Relaxed structures from a DFT study of these cases:
- MoCl5 adsorbed on a full inhibitor layer of aniline (bound by aniline + OH* → C6H6N* + H2O; 2.7 per nm²) on amorphous MoO3 with 4.1 OH per nm² (a model of molybdenum's native oxide)
- the reaction MoCl5 → MoCl4* + Cl* at a full inhibitor layer of aniline (bound by aniline + OH* → C6H6N* + H2O; 2.7 per nm²) on amorphous MoO3 with 4.1 OH per nm² (a model of molybdenum's native oxide)
- the reaction O-H* + MoCl5 → O-MoCl4* + HCl at a full inhibitor layer of aniline (bound by aniline + OH* → C6H6N* + H2O; 2.7 per nm²) on amorphous MoO3 with 4.1 OH per nm² (a model of molybdenum's native oxide)
- the reaction [C6H6N]* + MoCl5 → Cl* + [C6H6N]MoCl4 at a full inhibitor layer of aniline (bound by aniline + OH* → C6H6N* + H2O; 2.7 per nm²) on amorphous MoO3 with 4.1 OH per nm² (a model of molybdenum's native oxide)
- MoCl5 adsorbed on a full inhibitor layer of aniline (bound by aniline + OH* → C6H6N* + H2O; 2.7 per nm²), less one molecule per cell, on amorphous MoO3 with 4.1 OH per nm² (a model of molybdenum's native oxide)
- the reaction [C6H6N]* + MoCl5 → Cl* + [C6H6N]MoCl4 at a full inhibitor layer of aniline (bound by aniline + OH* → C6H6N* + H2O; 2.7 per nm²), less one molecule per cell, on amorphous MoO3 with 4.1 OH per nm² (a model of molybdenum's native oxide)
- the reaction O-H* + MoCl5 → O-MoCl4* + HCl at a full inhibitor layer of aniline (bound by aniline + OH* → C6H6N* + H2O; 2.7 per nm²), less one molecule per cell, on amorphous MoO3 with 4.1 OH per nm² (a model of molybdenum's native oxide)
- the reaction MoCl5 → MoCl4* + Cl* at a full inhibitor layer of aniline (bound by aniline + OH* → C6H6N* + H2O; 2.7 per nm²), less one molecule per cell, on amorphous MoO3 with 4.1 OH per nm² (a model of molybdenum's native oxide)

They can include metastable forms and reference structures, such as a clean host or a free molecule. Learned potentials proposed many of the starting structures, and made any amorphous part.

A slab (C24Cl5H26Mo25N4O71, net moment 1 μB), relaxed in r2SCAN+rVV10 with the first 43 atoms held:
155
Lattice="13 0 0 -6.5 11.2583 0 0 0 30" pbc="T T F"
O -2.151 4.494 6
O -0.95 9.185 7.229
O 8.567 1.091 7.396
Mo -2.117 4.834 7.626
O -1.539 6.527 7.747
O 6.435 5.624 7.984
O 9.152 5.327 8.115
O -0.499 4.087 8.322
O 10.257 3.019 8.43
O 5.813 8.746 8.506
O 2.169 2.164 8.592
O 3.189 4.625 8.637
Mo -1.074 8.255 8.609
O 0.763 7.199 8.722
Mo 8.963 1.84 8.828
O 2.924 8.847 8.979
O 7.749 3.328 9.081
Mo 7.602 5.463 9.164
O -2.623 8.65 9.317
O 4.824 2.537 9.488
Mo 2.947 3.269 9.6
O 0.022 9.267 9.84
O 9.829 0.616 9.915
O -0.38 1.605 9.937
O 7.693 7.056 9.885
Mo 1.635 8.255 9.87
Mo -0.291 3.282 9.985
O -5.095 9.765 10.029
O 7.378 1.193 10.089
Mo 6.277 8.704 10.109
O -2.503 11.09 10.23
Mo 6.331 2.698 10.397
O 1.331 3.843 10.587
O 6.424 4.612 10.554
O -1.199 6.78 10.633
O 5.244 7.024 10.683
O 5.21 9.742 10.908
Mo -3.538 9.984 10.949
O 9.081 5.018 10.977
O -1.529 3.874 11.064
O 2.178 7.141 11.236
O 3.85 4.557 11.278
O 2.118 9.838 11.312
O 2.94 2.045 11.456
Mo 9.055 0.246 11.628
O 9.114 2.433 11.679
Mo 4.885 5.781 11.895
O -2.695 8.589 12.004
O 6.033 2.502 12.07
Mo 9.667 4.036 12.284
Mo -1.514 7.207 12.257
O -4.113 10.879 12.348
O 7.245 8.296 12.378
O 10.344 0.167 12.686
O 0.127 7.757 12.755
O 7.605 0.559 12.907
O -2.135 5.692 12.929
Mo 2.768 1.661 13.146
O 6.152 5.184 13.051
O 3.916 6.694 13.092
O 4.645 0.74 13.235
Mo 1.981 7.215 13.24
O 0.878 1.854 13.357
O 11.121 3.014 13.491
O 8.586 4.325 13.62
Mo 6.222 1.189 13.887
O 3.364 3.06 13.863
O 1.521 5.867 14.147
Mo 7.294 8.352 14.113
O 2.237 8.536 14.262
Mo -0.626 2.178 14.417
O -1.836 7.745 14.509
O 6.385 2.856 14.626
O 5.915 9.25 14.728
O 7.337 6.673 14.832
O -4.253 9.091 14.784
Mo 6.622 4.745 14.902
O 2.781 0.626 14.957
O 11.791 0.665 15.102
O 6.318 0.186 15.272
O 5.16 5.124 15.604
H 3.079 10.945 15.59
O -0.123 3.165 15.708
H 8.735 6.407 15.822
H -1.252 10.466 15.846
O 9.889 3.01 16.131
Mo -2.297 8.01 16.14
O -2.04 9.963 16.213
N 3.464 10.23 16.204
O 7.71 4.584 16.305
O -3.424 6.305 16.336
Mo -3.928 10.905 16.427
Mo 5.37 10.278 16.529
O -5.705 10.886 16.558
H -0.937 4.137 17.056
Mo 9.583 4.342 17.111
O -1.039 7.444 17.082
H 3.497 7.734 17.148
H -4.833 8.446 17.098
C 2.528 9.653 17.06
H 7.858 0.198 17.17
N -3.934 8.856 17.349
O 5.733 8.907 17.446
C 2.704 8.355 17.546
C 1.483 10.446 17.539
O 3.07 0.598 17.714
N -1.593 4.527 17.749
H 10.725 0.903 17.871
Cl 6.375 2.236 17.931
N 11.522 0.285 18.005
H 0.953 4.167 18.182
C 1.857 7.878 18.525
C 0.652 9.961 18.537
O 8.81 3.927 18.656
C -3.764 8.664 18.756
C -0.931 4.939 18.887
H 1.988 6.872 18.894
H 7.512 7.384 18.906
H -2.051 9.943 18.92
H -0.111 10.619 18.937
C 0.438 4.642 19.01
C 0.834 8.678 19.035
H 7.055 10.178 19.073
C 12.213 0.602 19.156
Cl 6.136 5.131 19.421
C 8.336 7.846 19.439
C -2.725 9.284 19.448
H 11.022 2.355 19.546
C -6.236 11.058 19.625
H 0.178 8.287 19.803
C 11.829 1.728 19.906
Mo 7.311 3.172 19.851
C -1.613 5.549 19.95
H -2.665 5.794 19.857
Cl 8.58 1.271 20.115
C 1.099 4.916 20.192
H 2.147 4.659 20.29
C 0.904 0.12 20.809
C 8.47 7.658 20.809
C -2.587 9.076 20.812
C -0.535 2.029 21.095
C -0.932 5.828 21.122
Cl 5.625 2.341 21.153
H -4.785 10.751 21.155
C 0.42 5.516 21.25
H 7.754 7.031 21.326
H -1.78 9.568 21.343
C -3.488 8.267 21.499
C 0.51 1.232 21.551
Cl 8.376 4.196 21.633
H -0.853 2.896 21.66
H -1.464 6.294 21.942
H 0.943 5.737 22.173
H 1.018 1.475 22.476
H -3.388 8.124 22.568

A slab (C24H26Mo24N4O71), relaxed in r2SCAN+rVV10 with the first 43 atoms held:
149
Lattice="13 0 0 -6.5 11.2583 0 0 0 30" pbc="T T F"
O -2.151 4.494 6
O -0.95 9.185 7.229
O 8.567 1.091 7.396
Mo -2.117 4.834 7.626
O -1.539 6.527 7.747
O 6.435 5.624 7.984
O 9.152 5.327 8.115
O -0.499 4.087 8.322
O 10.257 3.019 8.43
O 5.813 8.746 8.506
O 2.169 2.164 8.592
O 3.189 4.625 8.637
Mo -1.074 8.255 8.609
O 0.763 7.199 8.722
Mo 8.963 1.84 8.828
O 2.924 8.847 8.979
O 7.749 3.328 9.081
Mo 7.602 5.463 9.164
O -2.623 8.65 9.317
O 4.824 2.537 9.488
Mo 2.947 3.269 9.6
O 0.022 9.267 9.84
O 9.829 0.616 9.915
O -0.38 1.605 9.937
O 7.693 7.056 9.885
Mo 1.635 8.255 9.87
Mo -0.291 3.282 9.985
O -5.095 9.765 10.029
O 7.378 1.193 10.089
Mo 6.277 8.704 10.109
O -2.503 11.09 10.23
Mo 6.331 2.698 10.397
O 1.331 3.843 10.587
O 6.424 4.612 10.554
O -1.199 6.78 10.633
O 5.244 7.024 10.683
O 5.21 9.742 10.908
Mo -3.538 9.984 10.949
O 9.081 5.018 10.977
O -1.529 3.874 11.064
O 2.178 7.141 11.236
O 3.85 4.557 11.278
O 2.118 9.838 11.312
O 2.978 2.052 11.436
Mo 9.03 0.248 11.619
O 9.089 2.44 11.682
Mo 4.898 5.77 11.899
O -2.709 8.589 11.984
O 6.002 2.472 12.064
Mo 9.668 4.033 12.278
Mo -1.51 7.223 12.255
O -4.122 10.886 12.34
O 7.131 8.276 12.412
O 10.305 0.184 12.697
O 0.138 7.758 12.756
O 7.554 0.526 12.873
O -2.136 5.722 12.941
Mo 2.72 1.673 13.116
O 0.816 1.901 13.128
O 6.125 5.152 13.095
O 3.915 6.681 13.089
Mo 1.977 7.177 13.248
O 4.563 0.764 13.343
O 11.102 3.062 13.479
O 8.584 4.345 13.608
Mo 6.201 1.161 13.892
O 3.269 3.072 13.872
O 1.494 5.796 14.097
Mo 7.155 8.344 14.145
Mo -0.586 2.204 14.31
O 2.238 8.441 14.338
O -1.87 7.895 14.434
O 6.466 2.8 14.638
O -4.408 9.14 14.768
O 5.733 9.182 14.771
Mo 6.731 4.704 14.926
O 7.31 6.67 14.869
O 2.461 0.674 14.955
O 11.897 0.667 14.984
O 6.306 0.129 15.254
H 9.665 0.333 15.439
O 0.06 3.157 15.558
O 5.295 4.998 15.725
H 8.779 6.477 15.775
H -1.409 10.611 15.8
Mo -2.314 8.146 16.072
O -2.222 10.113 16.121
N 3.247 10.805 16.082
O 10.134 2.951 16.211
O 7.914 4.528 16.243
O -3.358 6.423 16.256
Mo -4.154 10.916 16.413
Mo 5.106 10.354 16.459
H -0.654 4.503 16.605
O -5.906 10.686 16.614
H 8.321 1.61 16.83
Mo 9.885 4.439 17.031
O -0.97 7.762 16.987
H -4.841 8.391 17.048
C 2.21 10.76 17.013
H 1.356 5.02 17.333
N -3.983 8.865 17.318
C 8.074 0.701 17.366
N -1.249 4.84 17.371
H 2.347 8.646 17.364
O 5.067 8.981 17.433
H 10.951 1.286 17.63
O 2.808 0.621 17.707
C 1.879 9.573 17.672
N 11.484 0.456 17.885
C 0.916 5.362 18.264
C 7.169 0.722 18.414
C -0.482 5.35 18.406
O 9.358 4.202 18.618
H 6.703 1.657 18.7
C -3.783 8.614 18.706
C 0.951 9.6 18.7
H 7.65 7.14 18.795
H -2.183 10.027 18.915
C 12.264 0.66 19.004
H -1.247 2.748 19.14
C 0.367 10.804 19.09
H 2.791 5.784 19.193
H 0.683 8.676 19.199
H 6.439 9.877 19.164
C 1.714 5.786 19.31
C 8.423 7.662 19.351
C -2.788 9.284 19.417
C -0.674 1.94 19.581
C -1.062 5.806 19.597
C 6.495 10.87 19.585
H -2.14 5.832 19.7
H -0.327 10.829 19.921
C 1.139 6.214 20.506
C -0.247 6.223 20.638
C 0.124 2.17 20.687
C 8.624 7.388 20.697
C -5.726 11.109 20.704
C -2.592 8.996 20.758
H 0.182 3.169 21.102
H -5.168 10.291 21.143
H 8.002 6.647 21.186
C 0.853 1.127 21.254
H 1.766 6.552 21.321
H -1.817 9.52 21.307
C -3.384 8.053 21.406
H -0.703 6.573 21.556
H 1.479 1.306 22.12
H -3.231 7.841 22.457

A slab (C24H26Mo24N4O71), relaxed in r2SCAN+rVV10 with the first 43 atoms held:
149
Lattice="13 0 0 -6.5 11.2583 0 0 0 30" pbc="T T F"
O -2.151 4.494 6
O -0.95 9.185 7.229
O 8.567 1.091 7.396
Mo -2.117 4.834 7.626
O -1.539 6.527 7.747
O 6.435 5.624 7.984
O 9.152 5.327 8.115
O -0.499 4.087 8.322
O 10.257 3.019 8.43
O 5.813 8.746 8.506
O 2.169 2.164 8.592
O 3.189 4.625 8.637
Mo -1.074 8.255 8.609
O 0.763 7.199 8.722
Mo 8.963 1.84 8.828
O 2.924 8.847 8.979
O 7.749 3.328 9.081
Mo 7.602 5.463 9.164
O -2.623 8.65 9.317
O 4.824 2.537 9.488
Mo 2.947 3.269 9.6
O 0.022 9.267 9.84
O 9.829 0.616 9.915
O -0.38 1.605 9.937
O 7.693 7.056 9.885
Mo 1.635 8.255 9.87
Mo -0.291 3.282 9.985
O -5.095 9.765 10.029
O 7.378 1.193 10.089
Mo 6.277 8.704 10.109
O -2.503 11.09 10.23
Mo 6.331 2.698 10.397
O 1.331 3.843 10.587
O 6.424 4.612 10.554
O -1.199 6.78 10.633
O 5.244 7.024 10.683
O 5.21 9.742 10.908
Mo -3.538 9.984 10.949
O 9.081 5.018 10.977
O -1.529 3.874 11.064
O 2.178 7.141 11.236
O 3.85 4.557 11.278
O 2.118 9.838 11.312
O 2.973 2.049 11.437
Mo 9.041 0.247 11.623
O 9.102 2.439 11.684
Mo 4.896 5.773 11.897
O -2.705 8.589 11.992
O 6.012 2.478 12.066
Mo 9.669 4.036 12.281
Mo -1.512 7.217 12.256
O -4.119 10.886 12.341
O 7.157 8.287 12.399
O 10.325 0.179 12.689
O 0.134 7.753 12.756
O 7.574 0.536 12.886
O -2.139 5.711 12.936
Mo 2.742 1.672 13.121
O 6.137 5.163 13.078
O 3.917 6.684 13.091
O 0.841 1.896 13.188
Mo 1.978 7.177 13.243
O 4.592 0.75 13.312
O 11.103 3.055 13.504
O 8.584 4.338 13.612
Mo 6.212 1.166 13.895
O 3.311 3.07 13.863
O 1.502 5.793 14.089
Mo 7.192 8.348 14.134
Mo -0.592 2.196 14.338
O 2.23 8.447 14.328
O -1.858 7.846 14.461
O 6.444 2.815 14.633
O -4.368 9.137 14.764
O 5.786 9.198 14.77
Mo 6.705 4.716 14.916
O 7.322 6.671 14.854
O 2.563 0.667 14.956
O 11.869 0.664 15.005
O 6.317 0.148 15.269
H 9.607 0.177 15.503
O 0.01 3.145 15.611
O 5.257 5.031 15.684
H 8.768 6.446 15.784
H -1.365 10.555 15.82
Mo -2.317 8.091 16.096
N 3.295 10.641 16.111
O -2.172 10.059 16.153
O 9.996 2.881 16.32
O 7.855 4.537 16.259
O -3.38 6.383 16.282
Mo -4.084 10.918 16.416
Mo 5.182 10.347 16.486
O -5.847 10.775 16.604
H -0.727 4.366 16.765
O -1.006 7.65 17.031
H -4.857 8.411 17.014
C 2.286 10.395 17.044
H 8.182 1.204 17.113
Mo 9.789 4.396 17.1
H 2.664 8.287 17.157
N -3.995 8.86 17.312
C 8.043 0.217 17.541
N -1.343 4.742 17.496
O 5.287 8.977 17.461
C 2.109 9.116 17.577
O 2.903 0.614 17.709
H 10.818 1.194 17.671
H 1.244 4.503 17.744
N 11.457 0.437 17.908
C 7.174 0.02 18.604
C 0.772 4.968 18.603
C -0.615 5.191 18.585
C 1.225 8.929 18.623
O 9.225 4.213 18.681
H 7.556 7.149 18.717
C -3.857 8.605 18.707
H 6.62 0.862 19.003
H 1.076 7.936 19.027
H -2.264 10.013 19.002
C 12.158 0.702 19.063
H 6.737 10.093 19.108
C 0.526 10.01 19.154
H 11.208 2.617 19.34
C 8.31 7.659 19.31
C -2.896 9.269 19.469
C 6.573 11.041 19.601
C -1.067 1.916 19.738
H 2.579 5.109 19.731
C 1.513 5.303 19.722
C -1.23 5.803 19.685
H -2.292 6.016 19.664
H -0.137 9.854 19.995
C 8.436 7.383 20.665
C 0.752 0.087 20.767
C 0.897 5.885 20.827
C -0.471 6.14 20.795
C -2.774 8.98 20.82
C -0.374 2.211 20.896
H 7.785 6.648 21.12
H -5.043 10.627 21.168
C 0.544 1.301 21.415
H -0.546 3.161 21.389
C -3.604 8.041 21.425
H -2.032 9.504 21.41
H -0.956 6.614 21.64
H 1.481 6.154 21.698
H 1.092 1.537 22.319
H -3.508 7.829 22.483

A slab (C24H26Mo24N4O71), relaxed in r2SCAN+rVV10 with the first 43 atoms held:
149
Lattice="13 0 0 -6.5 11.2583 0 0 0 30" pbc="T T F"
O -2.151 4.494 6
O -0.95 9.185 7.229
O 8.567 1.091 7.396
Mo -2.117 4.834 7.626
O -1.539 6.527 7.747
O 6.435 5.624 7.984
O 9.152 5.327 8.115
O -0.499 4.087 8.322
O 10.257 3.019 8.43
O 5.813 8.746 8.506
O 2.169 2.164 8.592
O 3.189 4.625 8.637
Mo -1.074 8.255 8.609
O 0.763 7.199 8.722
Mo 8.963 1.84 8.828
O 2.924 8.847 8.979
O 7.749 3.328 9.081
Mo 7.602 5.463 9.164
O -2.623 8.65 9.317
O 4.824 2.537 9.488
Mo 2.947 3.269 9.6
O 0.022 9.267 9.84
O 9.829 0.616 9.915
O -0.38 1.605 9.937
O 7.693 7.056 9.885
Mo 1.635 8.255 9.87
Mo -0.291 3.282 9.985
O -5.095 9.765 10.029
O 7.378 1.193 10.089
Mo 6.277 8.704 10.109
O -2.503 11.09 10.23
Mo 6.331 2.698 10.397
O 1.331 3.843 10.587
O 6.424 4.612 10.554
O -1.199 6.78 10.633
O 5.244 7.024 10.683
O 5.21 9.742 10.908
Mo -3.538 9.984 10.949
O 9.081 5.018 10.977
O -1.529 3.874 11.064
O 2.178 7.141 11.236
O 3.85 4.557 11.278
O 2.118 9.838 11.312
O 2.98 2.053 11.433
Mo 9.049 0.244 11.625
O 9.107 2.434 11.69
Mo 4.899 5.77 11.9
O -2.717 8.584 11.988
O 6.009 2.47 12.065
Mo 9.671 4.035 12.278
Mo -1.514 7.218 12.255
O -4.128 10.885 12.337
O 7.027 8.28 12.481
O 10.332 0.171 12.69
O 0.13 7.757 12.762
O 7.574 0.524 12.875
O -2.136 5.712 12.933
Mo 2.75 1.667 13.113
O 6.122 5.144 13.096
O 3.917 6.686 13.089
O 0.846 1.911 13.164
Mo 1.98 7.19 13.247
O 4.577 0.74 13.308
O 11.129 3.075 13.478
O 8.583 4.34 13.606
Mo 6.21 1.138 13.885
O 3.313 3.058 13.873
O 1.504 5.81 14.1
Mo 7.11 8.334 14.211
Mo -0.566 2.228 14.323
O 2.244 8.46 14.329
O -1.886 7.84 14.449
O 6.463 2.774 14.638
O -4.411 9.103 14.75
Mo 6.717 4.677 14.926
O 7.282 6.655 14.904
O 5.721 9.182 14.94
O 2.528 0.645 14.951
O 11.928 0.687 15
O 6.301 0.094 15.239
O 0.068 3.169 15.591
O 5.278 4.965 15.721
H 9.761 0.617 15.778
H 8.779 6.413 15.819
H -1.36 10.536 15.802
O 10.125 2.907 16.145
Mo -2.305 8.063 16.098
O -2.171 10.038 16.139
O 7.899 4.49 16.239
O -3.351 6.346 16.281
N 3.287 10.978 16.265
Mo -4.066 10.875 16.398
Mo 5.166 10.461 16.537
O -5.817 10.604 16.586
H -0.667 4.482 16.699
H 8.216 1.675 16.95
Mo 9.855 4.339 17.043
O -0.955 7.666 16.995
H -4.831 8.391 17.015
C 2.17 10.836 17.077
H 2.317 8.703 17.326
N -3.954 8.804 17.315
C 7.95 0.735 17.417
N -1.297 4.77 17.456
H 1.295 5.107 17.517
H -0.285 1.268 17.581
O 4.775 9.231 17.607
C 1.811 9.606 17.64
O 2.837 0.605 17.698
N 11.946 0.663 17.855
C 6.974 0.687 18.393
C 0.799 5.415 18.432
C -0.6 5.316 18.52
O 9.272 4.021 18.594
C 0.821 9.568 18.611
H 6.459 1.595 18.682
C -3.954 8.785 18.742
H 6.913 8.502 18.859
H -1.837 9.068 18.938
C 0.174 10.736 19.013
C 11.495 0.97 19.117
H 0.56 8.616 19.058
H -0.144 2.632 19.311
H 3.539 10.641 19.257
H 2.609 5.961 19.427
C 7.834 8.628 19.419
C 1.53 5.894 19.505
C -2.776 8.959 19.463
C -1.249 5.738 19.686
C 10.499 0.219 19.762
C -0.925 2.057 19.798
H -2.329 5.681 19.755
H -0.575 10.709 19.795
C 0.885 6.292 20.674
C -0.502 6.215 20.753
C 7.807 8.658 20.805
C -2.815 8.993 20.849
C 10.102 0.557 21.044
C -1.337 2.386 21.075
H 6.861 8.544 21.319
H -1.893 9.13 21.401
H 1.459 6.671 21.511
C -4.02 8.844 21.527
H 2.828 11.229 21.525
H -0.881 3.23 21.577
C 10.673 1.639 21.709
H -1.014 6.532 21.654
H -4.044 8.875 22.609
H 10.348 1.9 22.708

A slab (C24Cl5H26Mo25N4O71, net moment 1 μB), relaxed in r2SCAN+rVV10 with the first 43 atoms held:
155
Lattice="13 0 0 -6.5 11.2583 0 0 0 30" pbc="T T F"
O -2.151 4.494 6
O -0.95 9.185 7.229
O 8.567 1.091 7.396
Mo -2.117 4.834 7.626
O -1.539 6.527 7.747
O 6.435 5.624 7.984
O 9.152 5.327 8.115
O -0.499 4.087 8.322
O 10.257 3.019 8.43
O 5.813 8.746 8.506
O 2.169 2.164 8.592
O 3.189 4.625 8.637
Mo -1.074 8.255 8.609
O 0.763 7.199 8.722
Mo 8.963 1.84 8.828
O 2.924 8.847 8.979
O 7.749 3.328 9.081
Mo 7.602 5.463 9.164
O -2.623 8.65 9.317
O 4.824 2.537 9.488
Mo 2.947 3.269 9.6
O 0.022 9.267 9.84
O 9.829 0.616 9.915
O -0.38 1.605 9.937
O 7.693 7.056 9.885
Mo 1.635 8.255 9.87
Mo -0.291 3.282 9.985
O -5.095 9.765 10.029
O 7.378 1.193 10.089
Mo 6.277 8.704 10.109
O -2.503 11.09 10.23
Mo 6.331 2.698 10.397
O 1.331 3.843 10.587
O 6.424 4.612 10.554
O -1.199 6.78 10.633
O 5.244 7.024 10.683
O 5.21 9.742 10.908
Mo -3.538 9.984 10.949
O 9.081 5.018 10.977
O -1.529 3.874 11.064
O 2.178 7.141 11.236
O 3.85 4.557 11.278
O 2.118 9.838 11.312
O 2.935 2.043 11.406
Mo 9.033 0.25 11.62
O 9.09 2.451 11.684
Mo 4.897 5.765 11.891
O -2.656 8.622 12.021
O 6.024 2.523 12.073
Mo 9.65 4.042 12.296
Mo -1.51 7.216 12.26
O 7.351 8.269 12.337
O -4.14 10.883 12.322
O 10.321 0.198 12.686
O 7.548 0.554 12.837
O 0.146 7.703 12.793
O -2.17 5.733 12.946
Mo 2.629 1.683 13.087
O 0.704 1.785 13.117
O 6.117 5.129 13.076
O 3.891 6.64 13.096
Mo 1.909 6.922 13.226
O 4.56 0.871 13.294
O 11.03 3.022 13.55
O 8.558 4.353 13.624
O 1.407 5.375 13.663
Mo 6.195 1.211 13.853
O 3.114 3.098 13.854
Mo 7.282 8.379 14.068
Mo -0.688 2.073 14.325
O 5.925 9.414 14.486
O 2.084 7.848 14.641
O -1.808 7.879 14.598
O 6.472 2.832 14.677
O 2.48 0.579 14.756
O 7.21 6.706 14.791
O -4.269 9.024 14.846
Mo 6.662 4.743 14.924
O 6.296 0.119 15.166
O 11.678 0.612 15.16
O -0.004 3.007 15.535
O 5.182 5.04 15.631
H -1.353 10.684 15.744
H 8.701 6.587 15.773
H 9.424 0.89 16.024
Mo -2.435 8.303 16.148
O -2.191 10.244 16.111
H 3.375 8.584 16.222
O 7.76 4.703 16.362
O -3.532 6.609 16.393
N 3.523 9.583 16.357
Mo 5.373 10.219 16.42
Mo -4.042 11.176 16.407
O 10.295 3.74 16.517
H 1.823 5.568 16.482
C 8.748 0.346 16.673
O -5.797 11.142 16.666
C 2.386 10.215 16.801
O 5.996 8.747 16.998
H -0.549 5.866 17.05
H 7.574 2.049 17.188
C 7.722 0.991 17.336
C 1.377 4.962 17.263
O -1.256 7.897 17.265
H -4.914 8.787 17.264
O 3.073 1.162 17.355
N -4.013 9.23 17.446
Mo 9.438 4.806 17.462
C 1.445 9.484 17.545
C 0.039 5.126 17.573
H 1.54 8.406 17.62
H 3.175 3.859 17.664
H 11.55 1.001 17.918
C 2.132 3.999 17.92
N 11.361 0.003 17.995
C 6.872 0.285 18.179
C 0.485 10.155 18.275
C -0.568 4.326 18.553
H 6.102 0.814 18.73
C -4.003 9.633 18.82
H -2.018 10.426 18.757
C 1.539 3.188 18.889
N -1.9 4.514 18.907
H 4.494 8.779 18.912
H -0.162 9.584 18.928
Cl 8.277 3.611 19.046
O -3.52 6.409 19.048
C 0.204 3.346 19.207
H 6.996 8.935 19.189
C 4.312 10.907 19.214
H 2.122 2.423 19.387
C -2.909 10.308 19.357
H 10.834 3.729 19.499
C -5.161 9.486 19.589
C 4.163 9.561 19.583
H 10.46 1.688 19.8
H -0.252 2.73 19.975
C 10.373 0.649 20.096
Cl -0.502 6.85 20.07
Mo -2.65 6.097 20.526
C -3.001 10.902 20.604
C 3.593 9.24 20.803
C -5.242 10.07 20.845
H 4.35 0.186 21
H 3.477 8.198 21.077
C 9.806 0.317 21.312
C -4.172 10.802 21.348
H 6.849 9.956 21.423
Cl 8.335 5.655 21.619
C 3.161 10.238 21.672
Cl -1.837 4.343 21.83
Cl -2.625 7.937 21.881
H 9.469 1.106 21.974
H 2.258 0.012 22.322
H 2.708 9.975 22.619

A slab (C18Cl5H21Mo25N3O72, net moment 1 μB), relaxed in r2SCAN+rVV10 with the first 43 atoms held:
144
Lattice="13 0 0 -6.5 11.2583 0 0 0 30" pbc="T T F"
O -2.151 4.494 6
O -0.95 9.185 7.229
O 8.567 1.091 7.396
Mo -2.117 4.834 7.626
O -1.539 6.527 7.747
O 6.435 5.624 7.984
O 9.152 5.327 8.115
O -0.499 4.087 8.322
O 10.257 3.019 8.43
O 5.813 8.746 8.506
O 2.169 2.164 8.592
O 3.189 4.625 8.637
Mo -1.074 8.255 8.609
O 0.763 7.199 8.722
Mo 8.963 1.84 8.828
O 2.924 8.847 8.979
O 7.749 3.328 9.081
Mo 7.602 5.463 9.164
O -2.623 8.65 9.317
O 4.824 2.537 9.488
Mo 2.947 3.269 9.6
O 0.022 9.267 9.84
O 9.829 0.616 9.915
O -0.38 1.605 9.937
O 7.693 7.056 9.885
Mo 1.635 8.255 9.87
Mo -0.291 3.282 9.985
O -5.095 9.765 10.029
O 7.378 1.193 10.089
Mo 6.277 8.704 10.109
O -2.503 11.09 10.23
Mo 6.331 2.698 10.397
O 1.331 3.843 10.587
O 6.424 4.612 10.554
O -1.199 6.78 10.633
O 5.244 7.024 10.683
O 5.21 9.742 10.908
Mo -3.538 9.984 10.949
O 9.081 5.018 10.977
O -1.529 3.874 11.064
O 2.178 7.141 11.236
O 3.85 4.557 11.278
O 2.118 9.838 11.312
O 2.948 2.043 11.43
Mo 9.051 0.245 11.627
O 9.109 2.44 11.687
Mo 4.895 5.77 11.891
O -2.696 8.589 11.993
O 6.018 2.509 12.072
Mo 9.66 4.04 12.291
Mo -1.515 7.211 12.257
O -4.118 10.88 12.341
O 7.167 8.294 12.397
O 10.335 0.174 12.694
O 0.146 7.721 12.763
O 7.57 0.551 12.85
O -2.15 5.71 12.93
Mo 2.707 1.686 13.122
O 6.138 5.155 13.072
O 3.901 6.654 13.092
O 0.794 1.858 13.184
Mo 1.926 7 13.23
O 4.588 0.794 13.297
O 11.061 3.037 13.554
O 8.566 4.342 13.617
O 3.256 3.104 13.838
O 1.438 5.486 13.785
Mo 6.212 1.196 13.859
Mo 7.202 8.378 14.13
Mo -0.613 2.181 14.364
O -1.824 7.842 14.452
O 2.129 8.043 14.556
O 6.445 2.836 14.655
O -4.313 9.07 14.745
O 5.828 9.318 14.731
O 7.266 6.689 14.835
O 2.547 0.699 14.914
Mo 6.664 4.726 14.907
O 6.334 0.146 15.201
O 11.81 0.713 15.18
O 0.006 3.17 15.581
O 5.196 5.054 15.616
H 8.662 6.617 15.701
H -1.296 10.629 15.709
Mo -2.355 8.214 16.04
O -2.147 10.148 15.988
H 3.121 8.95 16.147
H 9.344 1.296 16.314
O 7.781 4.609 16.328
O -3.519 6.594 16.272
N 3.34 9.921 16.379
Mo -3.996 11.035 16.445
Mo 5.25 10.295 16.527
O -5.726 10.863 16.678
C 8.623 0.709 16.872
O 10.371 3.841 16.88
C 2.226 10.57 16.874
O -1.084 7.762 17.031
H -0.526 4.556 17.2
O -3.747 9.131 17.339
O 5.646 8.919 17.408
C 7.571 1.32 17.537
H 11.46 1.347 17.511
H 7.463 2.395 17.509
H 1.289 8.721 17.466
C 1.22 9.803 17.491
O 3.019 0.843 17.633
H 1.89 4.608 17.552
Mo 9.325 4.955 17.554
H -4.54 8.659 17.642
N 11.359 0.399 17.871
C -0.129 5.05 18.074
C 6.618 0.563 18.211
C 0.196 10.43 18.176
C 1.237 5.095 18.267
H 5.804 1.058 18.726
Cl 7.676 6.688 18.712
H -0.549 9.83 18.685
Cl 5.408 4.008 18.79
N -2.351 5.704 18.809
O 8.419 3.996 18.925
C -0.987 5.694 18.985
C 10.989 0.392 19.202
H 11.013 2.543 19.341
C 1.774 5.78 19.358
H 4.37 9.504 19.369
H 2.849 5.819 19.493
H -2.811 6.275 19.523
C 10.824 1.616 19.873
C 4.247 10.449 19.884
C -0.44 6.384 20.088
Mo 7.194 4.566 20.186
C 0.927 6.417 20.268
H -1.107 6.872 20.791
H 1.344 6.942 21.119
C 10.418 1.637 21.194
C 3.849 10.485 21.208
Cl 5.885 6.047 21.33
Cl 6.909 2.692 21.411
Cl 9.061 5.213 21.525
H 10.274 2.586 21.695
H 3.667 9.554 21.732
C 10.178 0.441 21.867
H 9.853 0.459 22.899
